Relaxed structures from a DFT study of SiHCl2 adsorbed on Si-terminated C54-TiSi2(111) precovered with 8.8 Si per nm²

They can include metastable forms and reference structures, such as a clean host or a free molecule. Learned potentials proposed many of the starting structures, and made any amorphous part.

A slab (Cl2HSi61Ti24), relaxed in rev-vdW-DF2 with the first 30 atoms held:
88
Lattice="11.8869 0 0 -3.2621 11.4608 0 0 0 25" pbc="T T F"
Si 0.07 2.651 6
Si 6.014 2.651 6
Si 2.945 6.471 6
Si 8.889 6.471 6
Si -0.123 10.292 6
Si 5.82 10.292 6
Si 3.042 1.896 6.934
Si 8.986 1.896 6.934
Si -0.026 5.716 6.934
Si 5.917 5.716 6.934
Si 2.849 9.536 6.934
Si 8.792 9.536 6.934
Ti 5.072 0.384 7.256
Ti 11.016 0.384 7.256
Ti 2.004 4.204 7.256
Ti 7.947 4.204 7.256
Ti -1.065 8.024 7.256
Ti 4.879 8.024 7.256
Ti -0.968 3.448 8.19
Ti 4.975 3.448 8.19
Ti 1.907 7.269 8.19
Ti 7.85 7.269 8.19
Ti -1.162 11.089 8.19
Ti 4.782 11.089 8.19
Si 1.062 1.936 8.512
Si 7.005 1.936 8.512
Si 3.937 5.757 8.512
Si 9.88 5.757 8.512
Si 0.868 9.577 8.512
Si 6.812 9.577 8.512
Si 4.017 1.181 9.426
Si 9.959 1.184 9.425
Si 0.949 5.001 9.432
Si 6.893 5.004 9.427
Si -2.123 8.827 9.427
Si 3.821 8.829 9.427
Si 2.919 3.439 9.704
Si 8.855 3.441 9.7
Si -0.162 7.266 9.688
Si 5.79 7.258 9.701
Si 2.721 11.083 9.704
Si 8.665 11.082 9.699
Si -0.04 2.647 10.681
Si 5.904 2.651 10.687
Si 2.848 6.476 10.71
Si 8.776 6.473 10.684
Si -0.233 10.297 10.682
Si 5.711 10.298 10.678
Ti 2.026 1.164 10.989
Ti 7.967 1.159 10.986
Ti -1.054 4.966 10.982
Ti 4.9 4.97 10.987
Ti 1.835 8.8 11.005
Ti 7.774 8.8 10.992
Ti 4.933 0.384 11.936
Ti 10.873 0.377 11.923
Ti 7.813 4.209 11.938
Ti -1.219 8.037 11.925
Ti 4.754 8.04 11.924
Ti 1.858 4.201 11.95
Si 0.795 6.572 12.098
Si 3.927 2.743 12.187
Si 9.868 2.726 12.162
Si 6.798 6.563 12.185
Si -2.214 10.392 12.177
Si 3.738 10.396 12.175
Si 0.957 1.879 13.2
Si 6.905 1.878 13.199
Si 9.799 5.741 13.201
Si 3.993 5.804 13.229
Si 0.747 9.533 13.191
Si 6.711 9.541 13.198
Si -0.247 4.199 13.518
Si 2.87 0.422 13.569
Si 8.821 0.43 13.563
Si 5.754 4.207 13.569
Si 2.703 8.115 13.56
Si 8.614 8.066 13.579
Si 1.803 5.772 14.145
Si 10.751 1.953 14.348
Si 7.697 5.776 14.348
Si -1.341 9.607 14.35
Si 4.816 1.953 14.363
Si 4.62 9.617 14.353
Si 1.534 5.752 16.46
Cl -0.276 6.637 16.909
Cl 1.525 3.782 17.083
H 2.593 6.476 17.212

A slab (Cl2HSi61Ti24), relaxed in rev-vdW-DF2 with the first 30 atoms held:
88
Lattice="11.8869 0 0 -3.2621 11.4608 0 0 0 25" pbc="T T F"
Si 0.07 2.651 6
Si 6.014 2.651 6
Si 2.945 6.471 6
Si 8.889 6.471 6
Si -0.123 10.292 6
Si 5.82 10.292 6
Si 3.042 1.896 6.934
Si 8.986 1.896 6.934
Si -0.026 5.716 6.934
Si 5.917 5.716 6.934
Si 2.849 9.536 6.934
Si 8.792 9.536 6.934
Ti 5.072 0.384 7.256
Ti 11.016 0.384 7.256
Ti 2.004 4.204 7.256
Ti 7.947 4.204 7.256
Ti -1.065 8.024 7.256
Ti 4.879 8.024 7.256
Ti -0.968 3.448 8.19
Ti 4.975 3.448 8.19
Ti 1.907 7.269 8.19
Ti 7.85 7.269 8.19
Ti -1.162 11.089 8.19
Ti 4.782 11.089 8.19
Si 1.062 1.936 8.512
Si 7.005 1.936 8.512
Si 3.937 5.757 8.512
Si 9.88 5.757 8.512
Si 0.868 9.577 8.512
Si 6.812 9.577 8.512
Si 4.016 1.183 9.425
Si 9.961 1.181 9.426
Si 0.949 5.004 9.427
Si 6.892 5.002 9.432
Si -2.123 8.828 9.428
Si 3.82 8.827 9.428
Si 2.911 3.442 9.7
Si 8.862 3.438 9.703
Si -0.153 7.258 9.701
Si 5.781 7.266 9.689
Si 2.721 11.082 9.699
Si 8.665 11.083 9.705
Si 5.902 2.646 10.679
Si -0.039 2.651 10.687
Si 2.832 6.474 10.683
Si 8.79 6.475 10.711
Si -0.232 10.298 10.678
Si 5.712 10.297 10.682
Ti 2.023 1.16 10.986
Ti 7.97 1.164 10.988
Ti -1.044 4.97 10.987
Ti 4.89 4.967 10.983
Ti 1.83 8.801 10.992
Ti 7.779 8.799 11.006
Ti 4.929 0.378 11.924
Ti 10.877 0.384 11.937
Ti 1.869 4.21 11.937
Ti 7.801 4.199 11.948
Ti -1.189 8.04 11.924
Ti 4.724 8.037 11.925
Si 6.739 6.571 12.103
Si 3.923 2.727 12.163
Si 9.871 2.743 12.185
Si 0.854 6.563 12.185
Si -2.205 10.396 12.176
Si 3.729 10.392 12.175
Si 0.963 1.881 13.2
Si 6.901 1.88 13.196
Si 3.852 5.743 13.199
Si 9.931 5.803 13.227
Si 0.765 9.54 13.198
Si 6.692 9.529 13.195
Si 5.698 4.204 13.522
Si 2.874 0.427 13.562
Si 8.812 0.42 13.565
Si -0.19 4.211 13.57
Si 2.671 8.068 13.58
Si 8.65 8.114 13.562
Si 7.741 5.76 14.15
Si 4.809 1.951 14.345
Si 4.601 9.609 14.347
Si 10.759 1.953 14.36
Si 1.751 5.779 14.35
Si -1.325 9.617 14.357
Si 7.513 5.845 16.469
Cl 5.813 6.933 16.905
H 7.384 4.513 17.119
Cl 9.164 6.796 17.264

A slab (Cl2HSi61Ti24), relaxed in rev-vdW-DF2 with the first 30 atoms held:
88
Lattice="11.8869 0 0 -3.2621 11.4608 0 0 0 25" pbc="T T F"
Si 0.07 2.651 6
Si 6.014 2.651 6
Si 2.945 6.471 6
Si 8.889 6.471 6
Si -0.123 10.292 6
Si 5.82 10.292 6
Si 3.042 1.896 6.934
Si 8.986 1.896 6.934
Si -0.026 5.716 6.934
Si 5.917 5.716 6.934
Si 2.849 9.536 6.934
Si 8.792 9.536 6.934
Ti 5.072 0.384 7.256
Ti 11.016 0.384 7.256
Ti 2.004 4.204 7.256
Ti 7.947 4.204 7.256
Ti -1.065 8.024 7.256
Ti 4.879 8.024 7.256
Ti -0.968 3.448 8.19
Ti 4.975 3.448 8.19
Ti 1.907 7.269 8.19
Ti 7.85 7.269 8.19
Ti -1.162 11.089 8.19
Ti 4.782 11.089 8.19
Si 1.062 1.936 8.512
Si 7.005 1.936 8.512
Si 3.937 5.757 8.512
Si 9.88 5.757 8.512
Si 0.868 9.577 8.512
Si 6.812 9.577 8.512
Si 4.016 1.181 9.433
Si 9.963 1.184 9.425
Si 0.945 5.007 9.428
Si 6.889 5.009 9.428
Si -2.121 8.825 9.426
Si 3.823 8.821 9.427
Si 2.905 3.446 9.687
Si 8.859 3.438 9.701
Si -0.154 7.263 9.7
Si 5.79 7.263 9.704
Si 2.725 11.078 9.703
Si 8.662 11.082 9.701
Si -0.044 2.653 10.683
Si 5.921 2.656 10.707
Si 2.836 6.476 10.683
Si 8.78 6.478 10.678
Si -0.235 10.287 10.682
Si 5.709 10.29 10.687
Ti 2.016 1.148 10.99
Ti 7.97 1.148 10.982
Ti -1.046 4.98 10.991
Ti 4.905 4.978 11.009
Ti 1.833 8.804 10.99
Ti 7.773 8.8 10.986
Ti 4.927 0.382 11.945
Ti 10.879 0.388 11.938
Ti 1.848 4.218 11.925
Ti 7.821 4.22 11.926
Ti -1.208 8.02 11.925
Ti 4.74 8.024 11.935
Si 3.864 2.752 12.085
Si 9.865 2.742 12.183
Si 0.853 6.572 12.177
Si 6.807 6.576 12.175
Si -2.213 10.369 12.166
Si 3.732 10.384 12.189
Si 0.968 1.919 13.197
Si 7.033 1.966 13.206
Si 3.82 5.715 13.193
Si 9.777 5.722 13.198
Si 0.765 9.525 13.2
Si 6.71 9.522 13.199
Si 2.833 0.396 13.536
Si 8.817 0.396 13.573
Si -0.208 4.247 13.576
Si 5.77 4.288 13.572
Si 2.678 8.067 13.57
Si 8.626 8.071 13.565
Si 4.848 1.952 14.156
Si 1.728 5.788 14.349
Si -1.328 9.597 14.347
Si 10.754 1.962 14.351
Si 7.686 5.795 14.353
Si 4.622 9.598 14.363
Si 4.983 1.739 16.475
Cl 1.78 11.176 16.897
Cl 6.722 2.642 17.129
H 3.845 2.334 17.226

A slab (Cl2HSi61Ti24), relaxed in rev-vdW-DF2 with the first 30 atoms held:
88
Lattice="11.8869 0 0 -3.2621 11.4608 0 0 0 25" pbc="T T F"
Si 0.07 2.651 6
Si 6.014 2.651 6
Si 2.945 6.471 6
Si 8.889 6.471 6
Si -0.123 10.292 6
Si 5.82 10.292 6
Si 3.042 1.896 6.934
Si 8.986 1.896 6.934
Si -0.026 5.716 6.934
Si 5.917 5.716 6.934
Si 2.849 9.536 6.934
Si 8.792 9.536 6.934
Ti 5.072 0.384 7.256
Ti 11.016 0.384 7.256
Ti 2.004 4.204 7.256
Ti 7.947 4.204 7.256
Ti -1.065 8.024 7.256
Ti 4.879 8.024 7.256
Ti -0.968 3.448 8.19
Ti 4.975 3.448 8.19
Ti 1.907 7.269 8.19
Ti 7.85 7.269 8.19
Ti -1.162 11.089 8.19
Ti 4.782 11.089 8.19
Si 1.062 1.936 8.512
Si 7.005 1.936 8.512
Si 3.937 5.757 8.512
Si 9.88 5.757 8.512
Si 0.868 9.577 8.512
Si 6.812 9.577 8.512
Si 4.017 1.181 9.427
Si 9.96 1.184 9.426
Si 0.947 5.002 9.433
Si 6.894 5.004 9.425
Si -2.123 8.828 9.428
Si 3.821 8.829 9.428
Si 2.919 3.438 9.703
Si 8.856 3.442 9.701
Si -0.163 7.266 9.687
Si 5.79 7.259 9.701
Si 2.722 11.083 9.705
Si 8.664 11.083 9.7
Si -0.041 2.647 10.682
Si 5.903 2.65 10.687
Si 2.852 6.476 10.707
Si 8.775 6.473 10.683
Si -0.232 10.296 10.683
Si 5.712 10.299 10.678
Ti 2.027 1.164 10.99
Ti 7.967 1.16 10.986
Ti -1.053 4.968 10.99
Ti 4.902 4.969 10.982
Ti 1.837 8.798 11.009
Ti 7.773 8.801 10.991
Ti 4.934 0.384 11.935
Ti 10.873 0.38 11.925
Ti 1.859 4.202 11.945
Ti 7.811 4.208 11.937
Ti -1.221 8.038 11.925
Ti 4.752 8.04 11.926
Si 0.795 6.572 12.085
Si 3.926 2.744 12.189
Si 9.867 2.729 12.166
Si 6.796 6.562 12.182
Si -2.216 10.393 12.177
Si 3.739 10.397 12.175
Si 0.958 1.885 13.2
Si 6.903 1.882 13.199
Si 9.786 5.739 13.197
Si 3.964 5.786 13.206
Si 0.751 9.535 13.193
Si 6.709 9.542 13.198
Si -0.235 4.217 13.537
Si 2.872 0.426 13.57
Si 8.819 0.431 13.565
Si 5.749 4.216 13.573
Si 2.702 8.108 13.572
Si 8.611 8.068 13.576
Si 1.78 5.772 14.156
Si 10.753 1.956 14.347
Si -1.341 9.608 14.349
Si 4.815 1.957 14.363
Si 7.686 5.782 14.351
Si 4.617 9.616 14.353
Si 1.926 5.555 16.475
Cl 1.975 3.531 16.895
Cl 3.675 6.446 17.121
H 0.797 6.157 17.233
